Relaxed structures from a DFT study of Mo at the coincidence interface of Ru(0001) with bcc Ta(110)

They can include metastable forms and reference structures, such as a clean host or a free molecule. Learned potentials proposed many of the starting structures, and made any amorphous part.

A periodic cell (MoRu83Ta40), relaxed in r2SCAN with the first 22 atoms held:
124
Lattice="-4.0563 7.0257 0 -6.7605 -7.0257 0 -0.5443 -0.341 24.4468" pbc="T T T"
Ta -5.84 -5.061 20.402
Ta -8.843 -3.606 20.443
Ta -6.482 -2.196 20.449
Ta -9.472 -0.865 20.43
Ta -4.063 -0.865 20.43
Ta -7.08 0.648 20.432
Ta -1.671 0.648 20.432
Ta -4.488 1.965 20.402
Ta -7.491 3.42 20.443
Ta -5.131 4.83 20.449
Ru -6.695 -4.581 22.696
Ru -5.197 -2.349 22.712
Ru -7.977 -2.241 22.729
Ru -2.569 -2.241 22.729
Ru -9.255 0.135 22.736
Ru -3.846 0.135 22.736
Ru -7.994 2.344 22.735
Ru -2.585 2.344 22.735
Ru -5.344 2.445 22.696
Ru -3.846 4.677 22.712
Ru -6.494 -0.021 22.759
Ru -1.085 -0.021 22.759
Ru -6.042 -5.841 0.426
Ru -7.425 -3.499 0.422
Ru -4.713 -3.523 0.413
Ru -8.759 -1.154 0.42
Ru -6.041 -1.187 0.425
Ru -3.351 -1.153 0.418
Ru -7.374 1.164 0.443
Ru -4.691 1.185 0.426
Ru -1.965 1.164 0.442
Ru -6.074 3.526 0.42
Ru -3.361 3.503 0.413
Ru -4.689 5.838 0.425
Ru -6.055 -4.282 2.531
Ru -4.691 -1.955 2.525
Ru -7.402 -1.948 2.528
Ru -1.994 -1.947 2.526
Ru -8.747 0.395 2.53
Ru -6.04 0.386 2.533
Ru -3.34 0.395 2.529
Ru -0.632 0.386 2.531
Ru -7.405 2.735 2.527
Ru -4.704 2.744 2.529
Ru -1.997 2.733 2.528
Ru -3.339 5.07 2.525
Ru -6.049 -5.85 4.663
Ru -7.403 -3.511 4.676
Ru -4.699 -3.509 4.675
Ru -8.754 -1.168 4.671
Ru -6.046 -1.167 4.672
Ru -3.345 -1.168 4.669
Ru -7.401 1.174 4.668
Ru -4.696 1.178 4.667
Ru -1.994 1.173 4.668
Ru -6.051 3.514 4.676
Ru -3.347 3.517 4.673
Ru -4.695 5.858 4.668
Ru -6.039 -4.29 6.812
Ru -7.391 -1.953 6.814
Ru -4.687 -1.951 6.813
Ru -1.982 -1.955 6.809
Ru -8.751 0.397 6.803
Ru -6.059 0.407 6.806
Ru -3.348 0.39 6.811
Ru -0.647 0.401 6.806
Ru -7.404 2.74 6.827
Ru -4.693 2.736 6.822
Ru -2 2.741 6.815
Ru -3.342 5.074 6.811
Ru -6.055 -5.861 8.913
Ru -7.4 -3.524 8.929
Ru -4.706 -3.491 8.932
Ru -8.734 -1.174 8.893
Ru -6.038 -1.15 8.915
Ru -3.309 -1.18 8.9
Ru -7.431 1.179 8.933
Ru -4.705 1.167 8.92
Ru -2.019 1.186 8.919
Ru -6.046 3.506 8.932
Ru -3.349 3.536 8.929
Ru -4.691 5.868 8.915
Mo -7.252 -2.028 11.026
Ru -0.711 0.469 11.043
Ru -6.001 -4.369 11.087
Ru -4.629 -1.88 11.069
Ru -8.8 0.324 11.066
Ru -3.394 0.342 11.058
Ru -6.12 0.483 11.064
Ru -4.651 2.678 11.072
Ru -7.449 2.774 11.079
Ru -2.036 2.784 11.085
Ru -5.923 5.002 11.08
Ru -3.307 5.141 11.061
Ta -6.047 2.711 13.347
Ta -7.402 -4.315 13.354
Ta -5 -2.96 13.368
Ta -8.053 -1.463 13.423
Ta -2.635 -1.466 13.382
Ta -10.862 -0.156 13.368
Ta -5.458 -0.17 13.379
Ta -8.434 1.323 13.375
Ta -3.037 1.323 13.373
Ta -3.649 4.068 13.365
Ta -5.92 -5.005 15.731
Ta -8.883 -3.634 15.739
Ta -9.443 -0.806 15.727
Ta -4.037 -0.805 15.733
Ta -6.981 0.591 15.749
Ta -1.577 0.586 15.74
Ta -4.571 2.019 15.728
Ta -7.528 3.401 15.729
Ta -5.123 4.816 15.742
Ta -6.472 -2.212 15.757
Ta -7.388 -4.328 18.056
Ta -4.983 -2.905 18.073
Ta -7.945 -1.527 18.074
Ta -2.536 -1.526 18.072
Ta -10.936 -0.098 18.069
Ta -5.528 -0.097 18.072
Ta -8.484 1.304 18.074
Ta -3.075 1.303 18.07
Ta -6.038 2.699 18.052
Ta -3.632 4.121 18.074

A slab (MoRu83Ta40), relaxed in r2SCAN with the first 22 atoms held:
124
Lattice="-4.0563 7.0257 0 -6.7605 -7.0257 0 0 0 34.99" pbc="T T F"
Ta -5.84 -5.061 13.443
Ta -4.488 1.965 13.443
Ta -6.482 -2.196 13.49
Ta -9.472 -0.865 13.47
Ta -4.063 -0.865 13.47
Ta -7.08 0.648 13.472
Ta -1.671 0.648 13.472
Ta -7.491 3.42 13.483
Ta -2.083 3.42 13.483
Ta -5.131 4.83 13.49
Ru -6.695 -4.581 15.737
Ru -5.344 2.445 15.737
Ru -5.197 -2.349 15.753
Ru -7.977 -2.241 15.77
Ru -2.569 -2.241 15.77
Ru -6.494 -0.021 15.8
Ru -1.085 -0.021 15.8
Ru -9.255 0.135 15.776
Ru -3.846 0.135 15.776
Ru -7.994 2.344 15.776
Ru -2.585 2.344 15.776
Ru -3.846 4.677 15.753
Ta -7.411 -4.319 6.498
Ta -4.973 -2.915 6.499
Ta -7.948 -1.505 6.503
Ta -2.54 -1.505 6.503
Ta -5.511 -0.104 6.498
Ta -0.103 -0.104 6.498
Ta -8.49 1.303 6.501
Ta -3.081 1.303 6.501
Ta -6.059 2.707 6.498
Ta -3.621 4.111 6.498
Ta -5.918 -5.018 8.764
Ta -3.484 -3.614 8.759
Ta -6.461 -2.211 8.764
Ta -9.439 -0.806 8.764
Ta -4.031 -0.806 8.764
Ta -7.001 0.597 8.764
Ta -1.593 0.597 8.764
Ta -4.566 2.008 8.764
Ta -2.132 3.412 8.759
Ta -5.109 4.815 8.764
Ta -7.392 -4.325 11.09
Ta -4.983 -2.902 11.107
Ta -7.942 -1.519 11.108
Ta -2.534 -1.518 11.108
Ta -5.527 -0.098 11.108
Ta -0.119 -0.097 11.108
Ta -8.488 1.304 11.11
Ta -3.08 1.304 11.11
Ta -6.039 2.7 11.09
Ta -3.631 4.124 11.106
Ru -6.587 -6.182 17.916
Ru -5.257 -3.865 17.904
Ru -7.969 -3.842 17.917
Ru -9.303 -1.496 17.911
Ru -6.585 -1.531 17.915
Ru -3.895 -1.496 17.912
Ru -7.916 0.821 17.931
Ru -5.234 0.844 17.916
Ru -2.507 0.821 17.934
Ru -6.617 3.185 17.914
Ru -3.904 3.161 17.905
Ru -5.233 5.496 17.917
Ru -6.602 -4.624 20.025
Ru -7.949 -2.29 20.021
Ru -5.237 -2.296 20.02
Ru -2.54 -2.289 20.019
Ru -6.584 0.046 20.025
Ru -1.177 0.045 20.031
Ru -9.293 0.054 20.019
Ru -3.886 0.053 20.021
Ru -7.947 2.392 20.018
Ru -5.25 2.401 20.02
Ru -2.539 2.392 20.024
Ru -3.884 4.73 20.02
Ru -6.594 -6.196 22.151
Ru -7.946 -3.852 22.178
Ru -5.239 -3.849 22.157
Ru -9.302 -1.508 22.153
Ru -6.588 -1.509 22.151
Ru -3.89 -1.51 22.16
Ru -7.944 0.831 22.156
Ru -5.24 0.834 22.157
Ru -2.534 0.827 22.153
Ru -6.594 3.173 22.164
Ru -3.893 3.178 22.157
Ru -5.24 5.514 22.159
Ru -6.585 -4.634 24.302
Ru -7.943 -2.282 24.299
Ru -5.246 -2.293 24.304
Ru -2.538 -2.291 24.309
Ru -9.297 0.051 24.307
Ru -6.593 0.053 24.309
Ru -3.887 0.052 24.308
Ru -1.184 0.06 24.308
Ru -7.947 2.393 24.307
Ru -5.239 2.396 24.306
Ru -2.545 2.39 24.299
Ru -3.881 4.732 24.308
Ru -6.596 -6.199 26.448
Ru -5.23 -3.841 26.448
Ru -6.582 -1.507 26.449
Ru -3.896 -1.513 26.442
Ru -7.948 0.832 26.446
Ru -5.239 0.838 26.443
Ru -2.536 0.823 26.447
Ru -6.593 3.171 26.446
Ru -3.901 3.177 26.447
Ru -5.238 5.519 26.438
Mo -7.946 -3.85 26.479
Ru -9.303 -1.508 26.451
Ru -6.584 -4.631 28.503
Ru -7.944 -2.285 28.505
Ru -5.241 -2.29 28.496
Ru -2.535 -2.289 28.483
Ru -9.307 0.047 28.487
Ru -3.894 0.04 28.485
Ru -1.186 0.049 28.488
Ru -6.583 0.06 28.488
Ru -7.938 2.395 28.489
Ru -5.248 2.398 28.489
Ru -2.546 2.388 28.503
Ru -3.893 4.737 28.49

A slab (MoRu83Ta40), relaxed in r2SCAN with the first 22 atoms held:
124
Lattice="-4.0563 7.0257 0 -6.7605 -7.0257 0 0 0 34.99" pbc="T T F"
Ta -5.84 -5.061 13.443
Ta -4.488 1.965 13.443
Ta -6.482 -2.196 13.49
Ta -9.472 -0.865 13.47
Ta -4.063 -0.865 13.47
Ta -7.08 0.648 13.472
Ta -1.671 0.648 13.472
Ta -7.491 3.42 13.483
Ta -2.083 3.42 13.483
Ta -5.131 4.83 13.49
Ru -6.695 -4.581 15.737
Ru -5.344 2.445 15.737
Ru -5.197 -2.349 15.753
Ru -7.977 -2.241 15.77
Ru -2.569 -2.241 15.77
Ru -6.494 -0.021 15.8
Ru -1.085 -0.021 15.8
Ru -9.255 0.135 15.776
Ru -3.846 0.135 15.776
Ru -7.994 2.344 15.776
Ru -2.585 2.344 15.776
Ru -3.846 4.677 15.753
Ta -7.412 -4.319 6.498
Ta -4.973 -2.915 6.498
Ta -7.949 -1.506 6.503
Ta -2.54 -1.506 6.503
Ta -5.511 -0.104 6.498
Ta -0.103 -0.104 6.498
Ta -8.49 1.303 6.501
Ta -3.082 1.303 6.501
Ta -6.059 2.706 6.498
Ta -3.621 4.111 6.498
Ta -5.919 -5.018 8.764
Ta -3.484 -3.614 8.758
Ta -6.462 -2.211 8.764
Ta -9.44 -0.806 8.764
Ta -4.031 -0.806 8.764
Ta -7.002 0.597 8.764
Ta -1.593 0.597 8.764
Ta -4.566 2.008 8.764
Ta -2.132 3.411 8.759
Ta -5.11 4.814 8.764
Ta -7.392 -4.326 11.09
Ta -4.984 -2.902 11.106
Ta -7.943 -1.519 11.108
Ta -2.534 -1.519 11.108
Ta -5.527 -0.098 11.108
Ta -0.119 -0.098 11.107
Ta -8.488 1.304 11.11
Ta -3.08 1.304 11.11
Ta -6.04 2.7 11.089
Ta -3.631 4.124 11.106
Ru -6.587 -6.181 17.915
Ru -5.257 -3.865 17.904
Ru -7.97 -3.841 17.912
Ru -9.304 -1.496 17.91
Ru -6.586 -1.53 17.915
Ru -3.895 -1.495 17.91
Ru -7.917 0.821 17.933
Ru -5.235 0.844 17.917
Ru -2.509 0.821 17.933
Ru -6.617 3.184 17.915
Ru -3.906 3.16 17.906
Ru -5.234 5.495 17.915
Ru -6.602 -4.624 20.021
Ru -7.95 -2.289 20.017
Ru -5.238 -2.295 20.015
Ru -2.541 -2.288 20.019
Ru -6.587 0.044 20.028
Ru -1.177 0.045 20.025
Ru -9.295 0.053 20.022
Ru -3.886 0.053 20.024
Ru -7.951 2.392 20.021
Ru -5.25 2.402 20.027
Ru -2.542 2.392 20.021
Ru -3.886 4.731 20.017
Ru -6.594 -6.193 22.158
Ru -7.948 -3.853 22.161
Ru -5.244 -3.851 22.161
Ru -9.3 -1.507 22.159
Ru -6.594 -1.512 22.157
Ru -3.892 -1.509 22.157
Ru -7.947 0.832 22.157
Ru -5.241 0.833 22.155
Ru -2.536 0.832 22.158
Ru -6.597 3.174 22.161
Ru -3.891 3.175 22.161
Ru -5.24 5.515 22.157
Ru -6.595 -4.633 24.306
Ru -7.948 -2.29 24.302
Ru -5.241 -2.288 24.301
Ru -2.532 -2.287 24.298
Ru -9.299 0.054 24.307
Ru -6.599 0.055 24.297
Ru -3.885 0.055 24.298
Ru -1.188 0.051 24.31
Ru -7.946 2.39 24.3
Ru -5.243 2.394 24.311
Ru -2.539 2.389 24.302
Ru -3.895 4.74 24.301
Ru -6.598 -6.194 26.444
Ru -7.949 -3.852 26.433
Ru -5.243 -3.85 26.431
Ru -9.297 -1.507 26.439
Ru -6.596 -1.511 26.433
Ru -3.89 -1.507 26.434
Ru -7.946 0.835 26.446
Ru -5.245 0.836 26.448
Ru -6.595 3.17 26.449
Ru -2.54 0.834 26.452
Ru -3.893 3.173 26.45
Ru -5.244 5.513 26.456
Ru -6.595 -4.632 28.486
Ru -7.959 -2.293 28.48
Ru -5.234 -2.285 28.473
Ru -2.552 -2.27 28.495
Ru -6.622 0.036 28.488
Ru -3.871 0.037 28.494
Ru -1.202 0.044 28.501
Ru -9.29 0.054 28.494
Ru -7.98 2.379 28.49
Mo -5.244 2.392 28.493
Ru -2.508 2.396 28.492
Ru -3.877 4.753 28.492

A slab (MoRu84Ta40), relaxed in r2SCAN with the first 22 atoms held:
125
Lattice="-4.0563 7.0257 0 -6.7605 -7.0257 0 0 0 34.99" pbc="T T F"
Ta -5.84 -5.061 13.443
Ta -4.488 1.965 13.443
Ta -6.482 -2.196 13.49
Ta -9.472 -0.865 13.47
Ta -4.063 -0.865 13.47
Ta -7.08 0.648 13.472
Ta -1.671 0.648 13.472
Ta -7.491 3.42 13.483
Ta -2.083 3.42 13.483
Ta -5.131 4.83 13.49
Ru -6.695 -4.581 15.737
Ru -5.344 2.445 15.737
Ru -5.197 -2.349 15.753
Ru -7.977 -2.241 15.77
Ru -2.569 -2.241 15.77
Ru -6.494 -0.021 15.8
Ru -1.085 -0.021 15.8
Ru -9.255 0.135 15.776
Ru -3.846 0.135 15.776
Ru -7.994 2.344 15.776
Ru -2.585 2.344 15.776
Ru -3.846 4.677 15.753
Mo -5.913 -5.019 4.801
Ta -4.991 -2.921 6.393
Ta -2.539 -1.504 6.441
Ta -4.14 6.936 6.394
Ta -7.949 -1.505 6.457
Ta -5.523 -0.06 6.455
Ta -3.113 1.231 6.467
Ta -6.023 2.785 6.461
Ta -3.609 4.073 6.457
Ta -7.484 -4.306 6.574
Ta -8.411 1.294 6.581
Ta -4.041 -0.814 8.73
Ta -5.098 4.826 8.73
Ta -3.475 -3.597 8.75
Ta -6.458 -2.206 8.757
Ta -9.442 -0.807 8.757
Ta -6.978 0.591 8.804
Ta -1.603 0.582 8.755
Ta -4.566 2.008 8.751
Ta -2.155 3.421 8.796
Ta -5.917 -5.015 8.866
Ta -7.397 -4.323 11.106
Ta -4.981 -2.904 11.107
Ta -7.944 -1.517 11.11
Ta -2.533 -1.518 11.085
Ta -5.516 -0.104 11.108
Ta -0.119 -0.093 11.106
Ta -8.482 1.306 11.126
Ta -3.081 1.315 11.107
Ta -6.037 2.691 11.087
Ta -3.645 4.131 11.109
Ru -6.587 -6.182 17.916
Ru -5.258 -3.865 17.904
Ru -7.969 -3.842 17.912
Ru -9.303 -1.496 17.911
Ru -6.586 -1.53 17.916
Ru -3.895 -1.495 17.91
Ru -7.917 0.82 17.934
Ru -5.235 0.844 17.916
Ru -2.508 0.821 17.933
Ru -6.617 3.184 17.912
Ru -3.906 3.16 17.904
Ru -5.234 5.496 17.916
Ru -6.601 -4.624 20.021
Ru -7.949 -2.29 20.017
Ru -5.237 -2.296 20.016
Ru -2.541 -2.289 20.017
Ru -6.585 0.045 20.026
Ru -1.177 0.045 20.026
Ru -9.294 0.053 20.022
Ru -3.886 0.053 20.022
Ru -7.949 2.392 20.019
Ru -5.249 2.401 20.021
Ru -2.541 2.392 20.019
Ru -3.885 4.73 20.016
Ru -6.592 -6.193 22.156
Ru -7.947 -3.853 22.162
Ru -5.243 -3.852 22.161
Ru -9.299 -1.509 22.158
Ru -6.592 -1.511 22.156
Ru -3.891 -1.509 22.158
Ru -7.945 0.831 22.157
Ru -5.24 0.833 22.156
Ru -2.537 0.831 22.158
Ru -6.595 3.173 22.162
Ru -3.891 3.174 22.161
Ru -5.24 5.514 22.156
Ru -6.594 -4.632 24.306
Ru -7.945 -2.29 24.304
Ru -5.241 -2.289 24.304
Ru -2.537 -2.29 24.304
Ru -9.297 0.052 24.304
Ru -6.594 0.052 24.305
Ru -3.888 0.052 24.304
Ru -1.185 0.052 24.305
Ru -7.946 2.394 24.304
Ru -5.242 2.394 24.306
Ru -2.537 2.394 24.305
Ru -3.889 4.737 24.304
Ru -6.594 -6.193 26.437
Ru -7.946 -3.851 26.439
Ru -5.242 -3.852 26.437
Ru -9.298 -1.509 26.439
Ru -6.594 -1.51 26.439
Ru -3.889 -1.509 26.439
Ru -7.946 0.832 26.44
Ru -5.242 0.833 26.437
Ru -2.538 0.833 26.44
Ru -6.594 3.174 26.439
Ru -3.89 3.174 26.438
Ru -5.241 5.516 26.439
Ru -6.594 -4.631 28.482
Ru -7.946 -2.29 28.483
Ru -5.243 -2.289 28.483
Ru -2.538 -2.29 28.483
Ru -9.3 0.051 28.483
Ru -6.595 0.051 28.483
Ru -3.892 0.051 28.483
Ru -1.187 0.051 28.483
Ru -7.946 2.393 28.483
Ru -5.242 2.394 28.482
Ru -2.538 2.393 28.483
Ru -3.891 4.736 28.483
